Relaxed structures from a DFT study of an O vacancy in a stack of amorphous Al2O3 between Mo(110) electrodes with 6.2 more O per nm²

They can include metastable forms and reference structures, such as a clean host or a free molecule. Learned potentials proposed many of the starting structures, and made any amorphous part.

A periodic cell (Al66Mo80O112), relaxed in HSE06:
258
Lattice="10.3305 0 0 -0.961 10.8722 0 -0.2995 -0.2662 28.168" pbc="T T T"
Mo 1.666 2.397 0.035
Mo 9.459 2.89 0.05
Mo 6.569 3.752 0.028
Mo 8.86 5.787 0.042
Mo 1.03 7.729 0.026
Mo 6.961 1.076 0.139
Mo 4.303 1.611 0.105
Mo 1.121 5.232 0.129
Mo 3.504 9.825 0.082
Mo 0.882 10.539 0.142
Mo 3.646 7.188 0.218
Mo -0.382 9.501 2.141
Mo 7.327 10.095 2.148
Mo 3.012 0.636 2.195
Mo 8.001 1.942 2.225
Mo 5.375 2.672 2.239
Mo 2.748 3.352 2.163
Mo 0.063 4.004 2.245
Mo 7.761 4.729 2.19
Mo 5.121 5.364 2.241
Mo 2.505 6.056 2.226
Mo -0.152 6.806 2.248
Mo 7.517 7.458 2.188
Mo 4.902 8.092 2.213
Mo 0.355 1.322 2.264
Mo 2.21 8.784 2.315
Mo 4.671 10.743 2.252
Mo 9.471 0.283 4.407
Mo 1.557 2.314 4.432
Mo 9.24 3.029 4.445
Mo 6.586 3.672 4.446
Mo 3.957 4.372 4.438
Mo 6.348 6.41 4.429
Mo 1.065 7.764 4.404
Mo 8.729 8.452 4.429
Mo 6.87 0.966 4.451
Mo 4.193 1.627 4.459
Mo 1.318 5.057 4.454
Mo 8.971 5.735 4.455
Mo 3.716 7.088 4.481
Mo 6.109 9.127 4.471
Mo 3.49 9.79 4.46
Mo 0.803 10.466 4.46
Mo 5.408 2.633 6.637
Mo 2.751 3.328 6.649
Mo 0.121 3.971 6.637
Mo 7.768 4.691 6.639
Mo -0.362 9.465 6.584
Mo 3.017 0.594 6.696
Mo 0.344 1.271 6.674
Mo 8.049 1.91 6.672
Mo 5.136 5.38 6.675
Mo 2.521 6.005 6.673
Mo -0.138 6.706 6.665
Mo 7.538 7.455 6.657
Mo 2.28 8.739 6.706
Mo 7.33 10.128 6.707
Mo 4.947 8.035 6.756
Mo 4.704 10.756 6.766
Mo 6.646 3.588 8.731
Mo 9.001 5.69 8.664
Mo 1.035 7.8 8.748
Mo 4.204 1.574 8.82
Mo 9.336 3.058 8.813
Mo 8.797 8.369 8.797
Mo 0.836 10.394 8.836
Mo 9.529 0.171 8.895
Mo 6.774 0.869 8.905
Mo 1.647 2.288 8.881
Mo 3.986 4.204 8.889
Mo 1.377 4.974 8.871
Mo 3.582 9.64 8.927
Mo 6.323 6.139 8.987
Mo 3.658 7.067 9.043
Mo 6.161 8.987 9.019
O -0.303 4.632 9.995
O 2.632 0.96 10.099
O 7.321 7.694 10.132
O 5.01 0.333 10.22
O 0.046 1.935 10.202
O 1.726 6.564 10.216
O 2.398 3.732 10.282
O 4.61 5.68 10.258
O 6.907 10.651 10.329
O 4.542 8.477 10.444
O 6.722 4.596 10.765
Al 7.86 3.276 11.137
Al 0.28 6.691 11.429
Al 3.663 0.404 11.578
Al 7.622 7.337 11.848
O 7.089 1.855 11.946
Al 5.402 5.224 11.867
O 8.939 6.218 11.949
Al 8.051 0.322 12.044
O 4.132 2.11 12.023
Al 0.105 2.185 11.998
Al 2.917 3.443 12.014
O 0.456 8.309 12.114
O 9.813 0.552 12.32
O 9.193 3.428 12.294
O 5.93 6.896 12.298
Al 4.582 8.175 12.404
O 8.139 8.927 12.387
O 1.26 10.544 12.382
Al -0.45 9.856 12.537
O 3.668 9.938 12.594
O 0.85 5.595 12.702
O 3.036 7.348 12.715
Al 5.652 2.342 12.908
O 1.517 2.738 12.864
Al 2 8.901 12.867
O 5.91 4.07 13.202
Al 9.569 4.901 13.302
Al 2.495 5.742 13.352
O 6.531 10.532 13.596
Al 7.771 9.353 14.084
Al 4.724 10.426 14.141
O 5.015 8.598 14.166
O 5.621 1.341 14.267
O 8.123 5.421 14.296
O -0.832 9.708 14.346
O 1.702 8.705 14.569
O 0.03 4.04 14.727
Al 1.722 3.18 14.786
Al 6.671 4.399 14.82
O 3.211 2.363 14.98
O 2.201 5.115 15.007
O 7.394 7.986 15.064
O 7.906 3.143 15.387
O -0.227 6.991 15.426
Al 0.133 8.76 15.519
O 5.906 5.916 15.647
Al 8.362 6.589 15.572
O 3.656 10.518 15.578
Al 5.597 7.757 15.675
Al 4.57 1.642 15.827
Al 2.802 9.072 15.905
O 5.514 3.461 16.07
Al 0.784 5.625 16.084
Al 9.538 3.207 16.202
O 0.837 2.341 16.267
O 3.871 7.751 16.361
Al 7.033 2.696 16.876
O 1.341 9.3 16.851
O 6.099 1.188 17.043
O 6.303 9.161 16.996
O 9.191 9.159 17.03
O -0.501 4.767 17.085
Al 5.549 4.986 17.202
O 8.062 6.687 17.305
O 1.691 6.424 17.441
O 3.429 1.42 17.514
O 8.679 2.181 17.555
Al 1.706 1.744 17.659
Al 7.748 8.382 17.67
O 7.074 4.274 17.822
Al 3.541 6.721 17.77
O 3.845 4.86 17.924
Al 5.642 10.573 17.855
O 5.401 6.674 18.103
Al 0.179 9.608 18.062
Al 8.637 5.268 18.454
O 4.165 9.947 18.585
O 1.12 0.361 18.668
Al 4.139 0.53 18.834
O 1.639 3.02 18.937
Al 1.114 6.843 19.072
Al 2.943 4.18 19.239
O 7.524 0.349 19.274
Al 8.431 1.968 19.287
O 2.94 7.599 19.285
O -0.542 6.385 19.457
O 7.55 8.217 19.477
O 0.294 8.584 19.48
Al 6.247 6.871 19.614
O 9.226 3.824 19.689
O 7.454 5.69 19.927
O 2.167 10.37 19.909
O 5.097 1.36 19.985
O 2.033 5.503 20.046
Al 3.38 9.126 20.135
Al 0.397 3.075 20.18
O 7.148 2.746 20.301
O 9.896 1.475 20.351
Al 9.136 7.846 20.362
Al 1.494 -0.156 20.48
O 3.787 3.516 20.648
Al 6.459 0.396 20.778
O 4.92 6.641 20.769
Al 7.735 4.309 20.926
Al 5.448 2.806 21.025
Al 3.146 6.564 20.977
O 4.743 9.643 21.159
O -0.874 9.844 21.32
O 2.602 8.102 21.707
Al 9.458 0.499 21.848
O 1.076 3.533 21.796
O 1.97 0.79 21.857
O 6.102 4.381 21.865
O 6.888 10.568 21.941
O 5.997 1.527 22.215
Al 2.873 3.786 22.184
O 9.055 7.53 22.181
O 8.859 4.705 22.303
O 3.422 5.476 22.422
Al 5.297 5.89 22.432
O 8.868 2.109 22.525
Al 5.844 9.19 22.467
O 6.223 7.479 22.727
Al -0.38 3.448 22.832
Al -0.999 9.157 23.118
Al 2.979 0.881 23.232
Al 7.308 1.933 23.259
O 3.617 2.593 23.262
Al 8.912 6.14 23.297
Al 2.201 8.537 23.359
O -0.18 0.127 23.513
O 2.831 10.175 23.701
O 0.497 8.562 23.891
O 5.354 9.234 24.194
O 0.01 5.791 24.33
O 5.124 5.809 24.336
O 7.932 8.98 24.347
O 0.137 3.034 24.428
O 6.98 3.29 24.353
O 7.595 6.133 24.461
O 2.501 7.294 24.627
Al 6.62 7.704 24.568
O 7.327 0.835 24.651
Al 0.453 1.262 24.75
O 2.18 1.292 24.785
O 2.565 4.31 24.954
Al 4.148 10.301 24.956
Al 6.453 4.814 25.11
Al 3.483 5.854 25.061
Al 3.494 2.642 25.193
Al 0.687 7.265 25.233
Al 7.525 10.506 25.239
O 4.809 1.169 25.312
Al 0.813 4.449 25.386
Al 6.282 2.134 25.563
O 9.884 0.443 26.011
O 5.114 3.57 25.967
O 1.189 5.965 26.497
O 6.607 7.71 26.478
O -0.33 8.085 26.529
O 4.181 9.535 26.536
O 4.099 5.901 26.774
O 0.367 3.451 26.894
O 7.091 4.963 26.853
O 6.814 10.371 26.945
O 7.362 2.272 26.969
O 2.971 2.581 26.995
Mo 8.423 7.866 27.921
Mo 5.927 6.344 27.988
Mo 5.722 8.894 27.996
Mo 9.419 0.241 28.072
Mo 3.924 4.199 28.05

A periodic cell (Al66Mo80O112), relaxed in HSE06:
258
Lattice="10.3305 0 0 -0.961 10.8722 0 -0.2995 -0.2662 28.168" pbc="T T T"
Mo 1.626 2.444 0.044
Mo 6.522 3.81 0.028
Mo 0.981 7.785 0.031
Mo 6.914 1.141 0.15
Mo 4.265 1.674 0.132
Mo 9.412 2.946 0.058
Mo 1.05 5.277 0.133
Mo 8.822 5.833 0.06
Mo 3.463 9.903 0.105
Mo 0.839 10.611 0.147
Mo 3.615 7.236 0.218
Mo 2.965 0.703 2.221
Mo 7.953 2.008 2.233
Mo 2.702 3.421 2.187
Mo 7.706 4.791 2.209
Mo 2.446 6.124 2.229
Mo 7.47 7.515 2.198
Mo 4.85 8.158 2.22
Mo -0.427 9.565 2.155
Mo 7.281 10.165 2.159
Mo 0.31 1.391 2.274
Mo 5.334 2.722 2.263
Mo 0.013 4.07 2.263
Mo 5.08 5.419 2.253
Mo -0.204 6.879 2.255
Mo 2.164 8.86 2.296
Mo 4.63 10.811 2.268
Mo 9.42 0.368 4.42
Mo 3.911 4.435 4.437
Mo 6.305 6.484 4.423
Mo 1.014 7.848 4.413
Mo 6.827 1.044 4.473
Mo 4.16 1.707 4.473
Mo 1.509 2.399 4.451
Mo 9.187 3.112 4.462
Mo 6.557 3.734 4.464
Mo 1.253 5.15 4.464
Mo 8.933 5.802 4.476
Mo 3.658 7.161 4.46
Mo 8.681 8.543 4.45
Mo 6.062 9.208 4.466
Mo 3.444 9.868 4.466
Mo 0.766 10.549 4.464
Mo 5.08 5.419 6.63
Mo 2.441 6.109 6.649
Mo 7.494 7.547 6.609
Mo -0.441 9.558 6.603
Mo 2.982 0.666 6.706
Mo 0.299 1.407 6.658
Mo 7.993 2.016 6.7
Mo 5.386 2.68 6.682
Mo 2.703 3.402 6.651
Mo 0.035 4.092 6.7
Mo 7.715 4.795 6.676
Mo -0.232 6.842 6.715
Mo 4.873 8.125 6.697
Mo 2.218 8.821 6.715
Mo 7.246 10.231 6.722
Mo 4.668 10.794 6.783
Mo 8.818 5.936 8.734
Mo 9.694 0.474 8.843
Mo 4.205 1.623 8.848
Mo 3.905 4.256 8.848
Mo 1.34 5.112 8.842
Mo 6.122 6.232 8.78
Mo 0.982 7.975 8.782
Mo 0.881 10.545 8.841
Mo 1.59 2.364 8.889
Mo 9.226 3.319 8.879
Mo 6.637 3.571 8.897
Mo 6.03 8.79 8.921
Mo 8.728 8.777 8.877
Mo 3.57 7.104 9.04
Mo 3.555 9.704 8.951
Mo 6.843 1.139 9.139
O 7.495 7.396 10
O -0.31 4.967 10.085
O 7.207 10.274 10.088
O 2.632 1.088 10.159
O -0.05 2.151 10.245
O 2.303 3.848 10.244
O 4.583 5.692 10.228
O 1.718 6.663 10.197
O 5.002 0.35 10.251
O 4.519 8.483 10.5
O 6.533 4.202 10.928
Al 0.229 6.532 11.348
O 7.292 1.439 11.419
Al 3.68 0.385 11.58
Al 8.182 -0.051 11.833
Al 5.294 5.144 11.797
Al 7.599 7.239 11.771
Al 2.734 3.372 11.875
Al -0.078 2.156 12.024
Al 7.304 3.064 12.009
O 8.918 6.185 12.107
O 0.444 8.193 12.089
O 9.88 0.432 12.225
O 3.959 2.097 12.152
O 5.922 6.787 12.259
O 8.028 8.893 12.285
Al 4.597 8.129 12.37
O 1.289 10.457 12.356
O 8.985 3.334 12.516
Al -0.397 9.778 12.457
O 3.674 9.904 12.606
O 0.871 5.483 12.665
O 3.062 7.284 12.704
Al 2.004 8.818 12.807
O 1.391 2.721 12.879
O 6.021 3.811 13.283
Al 9.552 4.883 13.337
Al 2.491 5.719 13.333
O 6.559 10.498 13.519
Al 4.683 2.6 13.673
Al 7.757 9.291 14.03
O 5.05 8.554 14.138
Al 4.769 10.413 14.058
O 5.625 1.319 14.293
O -0.834 9.601 14.263
O 8.134 5.35 14.384
O 1.726 8.639 14.527
Al 1.726 3.206 14.738
O 0.061 4.074 14.787
O 3.377 2.459 14.864
Al 6.756 4.317 14.902
O 2.248 5.071 14.986
O 7.405 7.936 15.047
O 7.983 3.053 15.427
O -0.196 6.944 15.417
Al 0.155 8.717 15.469
O 5.897 5.842 15.648
Al 8.395 6.575 15.582
Al 5.618 7.7 15.644
O 3.699 10.459 15.565
Al 2.83 9.007 15.853
Al 4.692 1.441 15.971
O 5.56 3.371 16.078
Al 0.807 5.584 16.089
O 0.965 2.327 16.221
Al 9.602 3.177 16.244
O 3.903 7.706 16.347
O 1.369 9.29 16.791
Al 7.11 2.633 16.914
O 6.345 9.116 17.013
O 9.224 9.122 16.995
O 6.175 1.117 17.082
O -0.438 4.723 17.14
Al 5.578 4.953 17.224
O 8.099 6.649 17.308
O 1.721 6.404 17.429
O 3.486 1.36 17.468
O 8.765 2.138 17.589
Al 1.752 1.717 17.665
Al 7.793 8.345 17.674
O 7.117 4.23 17.799
Al 3.572 6.697 17.775
O 3.868 4.817 17.914
Al 5.709 10.501 17.915
Al 0.219 9.579 18.021
O 5.428 6.63 18.111
Al 8.683 5.247 18.485
O 1.159 0.336 18.624
O 4.206 9.917 18.61
Al 4.177 0.492 18.855
O 1.691 2.981 18.937
Al 1.134 6.828 19.065
O 7.569 0.337 19.306
Al 8.485 1.957 19.326
Al 2.975 4.167 19.254
O 2.964 7.585 19.278
O 0.326 8.565 19.439
O -0.519 6.379 19.484
O 7.582 8.195 19.475
Al 6.276 6.854 19.624
O 9.272 3.793 19.708
O 7.47 5.65 19.903
O 2.182 10.347 19.893
O 5.122 1.359 19.979
O 2.056 5.488 20.03
Al 0.448 3.053 20.2
Al 3.395 9.101 20.171
O 9.968 1.439 20.347
O 7.17 2.748 20.289
Al 9.175 7.877 20.385
Al 1.508 -0.153 20.47
O 3.808 3.507 20.659
Al 6.486 0.397 20.803
O 4.942 6.645 20.768
Al 7.751 4.302 20.947
Al 5.47 2.808 21.036
Al 3.167 6.55 20.974
O 4.753 9.656 21.185
O -0.847 9.811 21.291
O 2.612 8.094 21.697
O 2.012 0.791 21.83
O 1.104 3.534 21.805
Al 9.492 0.488 21.854
O 6.117 4.39 21.863
O 6.919 10.563 21.944
O 6.041 1.539 22.213
Al 2.897 3.784 22.211
O 9.052 7.53 22.192
O 8.875 4.71 22.305
O 3.441 5.475 22.408
O 8.9 2.115 22.487
Al 5.308 5.901 22.451
Al 5.86 9.209 22.499
O 6.216 7.496 22.741
Al -0.358 3.457 22.843
Al -0.995 9.154 23.14
Al 2.985 0.879 23.24
Al 7.353 1.955 23.261
O 3.643 2.581 23.259
Al 8.911 6.14 23.312
Al 2.201 8.525 23.36
O -0.114 0.126 23.483
O 2.823 10.163 23.698
O 0.5 8.549 23.886
O 5.363 9.268 24.216
O 7.028 3.315 24.339
O 0.01 5.784 24.329
O 5.118 5.828 24.339
O 7.924 9.002 24.345
O 0.141 3.023 24.433
O 7.588 6.144 24.463
O 7.374 0.87 24.645
O 2.502 7.288 24.619
Al 6.618 7.714 24.591
Al 0.461 1.251 24.765
O 2.19 1.3 24.787
O 2.558 4.315 24.92
Al 4.115 10.287 24.983
Al 6.439 4.815 25.114
Al 3.478 5.854 25.083
Al 3.512 2.659 25.205
Al 0.682 7.261 25.244
O 4.826 1.16 25.298
Al 7.493 10.504 25.278
Al 0.813 4.45 25.395
Al 6.29 2.149 25.54
O 5.117 3.572 25.881
O 9.883 0.419 26.008
O 1.194 5.976 26.494
O 6.587 7.753 26.483
O -0.371 8.08 26.503
O 4.139 9.503 26.543
O 4.072 5.91 26.788
O 0.337 3.481 26.894
O 7.045 5.007 26.859
O 7.323 2.321 26.974
O 2.95 2.631 27.001
O 6.763 10.422 26.957
Mo 8.397 7.918 27.922
Mo 5.884 6.394 27.998
Mo 5.68 8.941 28.009
Mo 9.376 0.286 28.091
Mo 3.853 4.25 28.135

A periodic cell (Al66Mo80O113), relaxed in HSE06:
259
Lattice="10.3305 0 0 -0.961 10.8722 0 -0.2995 -0.2662 28.168" pbc="T T T"
Mo 1.629 2.431 0.035
Mo 6.527 3.802 0.025
Mo 0.987 7.775 0.026
Mo 6.918 1.127 0.144
Mo 4.268 1.66 0.117
Mo 9.418 2.934 0.052
Mo 1.053 5.269 0.128
Mo 8.83 5.823 0.057
Mo 3.464 9.889 0.096
Mo 0.843 10.598 0.136
Mo 3.619 7.224 0.213
Mo -0.426 9.549 2.144
Mo 2.966 0.687 2.207
Mo 7.953 1.994 2.225
Mo 2.706 3.408 2.173
Mo 7.708 4.779 2.2
Mo 5.081 5.405 2.243
Mo 2.449 6.111 2.219
Mo -0.206 6.865 2.248
Mo 7.468 7.503 2.189
Mo 4.853 8.146 2.211
Mo 7.283 10.152 2.153
Mo 0.312 1.376 2.265
Mo 5.333 2.708 2.252
Mo 0.013 4.054 2.256
Mo 2.163 8.844 2.29
Mo 4.63 10.796 2.257
Mo 9.422 0.347 4.405
Mo 1.51 2.375 4.436
Mo 9.183 3.097 4.447
Mo 3.902 4.418 4.421
Mo 6.302 6.468 4.413
Mo 1.01 7.827 4.401
Mo 8.678 8.526 4.443
Mo 6.825 1.027 4.464
Mo 4.156 1.691 4.459
Mo 6.552 3.719 4.452
Mo 1.249 5.129 4.454
Mo 8.924 5.788 4.464
Mo 3.654 7.141 4.453
Mo 6.059 9.19 4.457
Mo 3.444 9.85 4.457
Mo 0.764 10.528 4.456
Mo 0.296 1.389 6.64
Mo 2.698 3.387 6.634
Mo 5.071 5.41 6.622
Mo 2.437 6.087 6.639
Mo 7.495 7.531 6.609
Mo -0.441 9.531 6.591
Mo 2.979 0.637 6.695
Mo 7.991 1.988 6.679
Mo 5.367 2.667 6.653
Mo 0.039 4.071 6.659
Mo 7.706 4.777 6.669
Mo -0.237 6.814 6.698
Mo 4.873 8.099 6.691
Mo 2.215 8.791 6.712
Mo 7.241 10.212 6.715
Mo 4.661 10.776 6.771
Mo 8.807 5.894 8.726
Mo 9.675 0.429 8.82
Mo 4.199 1.608 8.836
Mo 3.884 4.237 8.844
Mo 1.32 5.095 8.831
Mo 6.079 6.205 8.795
Mo 0.972 7.938 8.773
Mo 0.863 10.516 8.828
Mo 1.578 2.325 8.855
Mo 9.248 3.297 8.873
Mo 6.602 3.541 8.85
Mo 8.709 8.731 8.868
Mo 6.015 8.763 8.923
Mo 3.543 9.664 8.936
Mo 6.797 1.108 9.116
Mo 3.563 7.07 9.054
O 7.483 7.334 9.987
O 2.625 1.064 10.146
O -0.31 4.917 10.064
O 7.412 10.056 10.056
O 4.985 0.316 10.221
O -0.033 2.081 10.22
O 2.273 3.797 10.197
O 4.598 5.647 10.219
O 1.691 6.63 10.202
O 4.499 8.461 10.499
O 6.41 4.098 10.961
O 7.36 1.227 11.232
Al 7.678 2.946 11.229
Al 0.203 6.512 11.367
Al 3.711 0.349 11.586
Al 2.715 3.222 11.787
Al 7.552 7.18 11.771
Al 7.283 10.663 11.798
Al 5.261 5.059 11.927
Al -0.027 2.066 12.013
O 3.991 2.044 12.126
O 8.88 6.123 12.05
O 0.438 8.165 12.113
O 9.917 0.35 12.192
O 5.879 6.763 12.257
O 7.986 8.829 12.31
O 1.307 10.429 12.348
O 9.011 3.249 12.356
Al 4.594 8.109 12.401
O 3.52 4.626 12.522
Al -0.366 9.744 12.498
O 3.697 9.895 12.61
O 0.813 5.452 12.671
O 3.039 7.294 12.747
O 1.422 2.646 12.836
Al 2.015 8.808 12.831
Al 9.499 4.775 13.286
O 5.767 4.036 13.418
Al 2.398 5.745 13.36
O 6.582 10.501 13.505
Al 4.684 2.648 13.646
Al 7.74 9.268 14.051
Al 4.793 10.452 14.061
O 5.078 8.565 14.152
O 5.626 1.362 14.293
O -0.843 9.585 14.274
O 8.143 5.34 14.362
O 1.721 8.664 14.55
Al 1.692 3.161 14.738
O -0.009 3.863 14.658
O 3.364 2.472 14.842
Al 6.713 4.334 14.876
O 2.139 5.061 15.002
O 7.426 7.924 15.085
O 7.929 3.082 15.447
O -0.184 6.953 15.447
Al 0.152 8.727 15.5
Al 8.406 6.538 15.586
O 3.713 10.483 15.56
O 5.932 5.863 15.705
Al 5.633 7.707 15.667
Al 2.844 9.036 15.865
Al 4.698 1.494 15.964
O 0.967 2.314 16.247
Al 9.584 3.155 16.194
O 5.529 3.377 16.166
Al 0.835 5.645 16.158
O 3.911 7.724 16.361
O 1.386 9.299 16.816
Al 7.093 2.656 16.938
O 6.362 9.125 17.017
O 9.244 9.132 17.013
O 6.176 1.122 17.098
O -0.426 4.719 17.079
Al 5.595 4.958 17.255
O 8.13 6.646 17.321
O 3.493 1.372 17.474
O 1.747 6.436 17.473
O 8.763 2.145 17.583
Al 1.763 1.727 17.683
Al 7.808 8.342 17.668
Al 3.606 6.726 17.803
O 7.132 4.244 17.852
O 3.881 4.855 17.949
Al 5.728 10.511 17.916
Al 0.235 9.591 18.043
O 5.45 6.659 18.137
Al 8.698 5.249 18.48
O 4.23 9.922 18.621
O 1.171 0.345 18.651
Al 4.205 0.506 18.845
O 1.708 3 18.952
Al 1.164 6.855 19.104
O 7.587 0.341 19.313
Al 8.499 1.961 19.319
Al 2.987 4.186 19.274
O 2.988 7.601 19.307
O -0.493 6.39 19.472
O 7.603 8.211 19.476
O 0.347 8.586 19.472
Al 6.301 6.872 19.643
O 9.292 3.813 19.697
O 7.504 5.681 19.933
O 2.211 10.366 19.9
O 5.144 1.372 19.98
O 2.072 5.506 20.064
Al 0.459 3.064 20.203
Al 3.42 9.122 20.178
O 7.198 2.751 20.307
O -0.359 1.459 20.355
Al 9.184 7.871 20.383
Al 1.532 -0.165 20.48
O 3.827 3.519 20.674
Al 6.505 0.408 20.806
O 4.963 6.651 20.785
Al 7.773 4.311 20.948
Al 5.49 2.817 21.038
Al 3.19 6.566 20.997
O 4.774 9.667 21.197
O -0.837 9.824 21.306
O 2.631 8.107 21.715
O 2.02 0.784 21.844
O 1.121 3.538 21.812
Al 9.509 0.498 21.857
O 6.138 4.395 21.87
O 6.934 10.578 21.956
O 6.046 1.545 22.22
Al 2.913 3.792 22.22
O 9.072 7.533 22.192
O 8.897 4.712 22.308
O 3.463 5.483 22.432
O 8.916 2.119 22.504
Al 5.333 5.906 22.456
Al 5.881 9.219 22.506
O 6.24 7.504 22.747
Al -0.34 3.459 22.847
Al -0.982 9.161 23.138
Al 2.995 0.882 23.248
Al 7.364 1.958 23.261
O 3.652 2.585 23.272
Al 8.93 6.144 23.311
Al 2.214 8.536 23.372
O -0.111 0.13 23.495
O 2.84 10.171 23.71
O 0.512 8.557 23.894
O 5.382 9.272 24.224
O 7.034 3.316 24.344
O 0.028 5.789 24.33
O 5.142 5.84 24.348
O 7.94 9.001 24.347
O 0.156 3.028 24.438
O 7.609 6.143 24.466
O 7.374 0.872 24.646
O 2.513 7.295 24.629
Al 6.636 7.712 24.591
Al 0.469 1.255 24.768
O 2.198 1.3 24.794
O 2.569 4.322 24.926
Al 4.135 10.292 24.985
Al 6.457 4.819 25.114
Al 3.494 5.859 25.07
Al 3.517 2.661 25.206
Al 0.693 7.267 25.245
O 4.832 1.161 25.32
Al 7.502 10.505 25.268
Al 0.824 4.454 25.395
Al 6.296 2.151 25.54
O 5.122 3.575 25.89
O 9.886 0.424 26.011
O 1.196 5.978 26.501
O 6.601 7.746 26.484
O -0.365 8.081 26.504
O 4.148 9.5 26.542
O 4.079 5.908 26.782
O 0.344 3.477 26.892
O 7.056 5 26.859
O 7.328 2.313 26.974
O 2.952 2.628 26.997
O 6.769 10.414 26.951
Mo 8.401 7.911 27.918
Mo 5.892 6.385 27.994
Mo 5.684 8.932 28.003
Mo 9.379 0.276 28.084
Mo 3.866 4.24 28.114
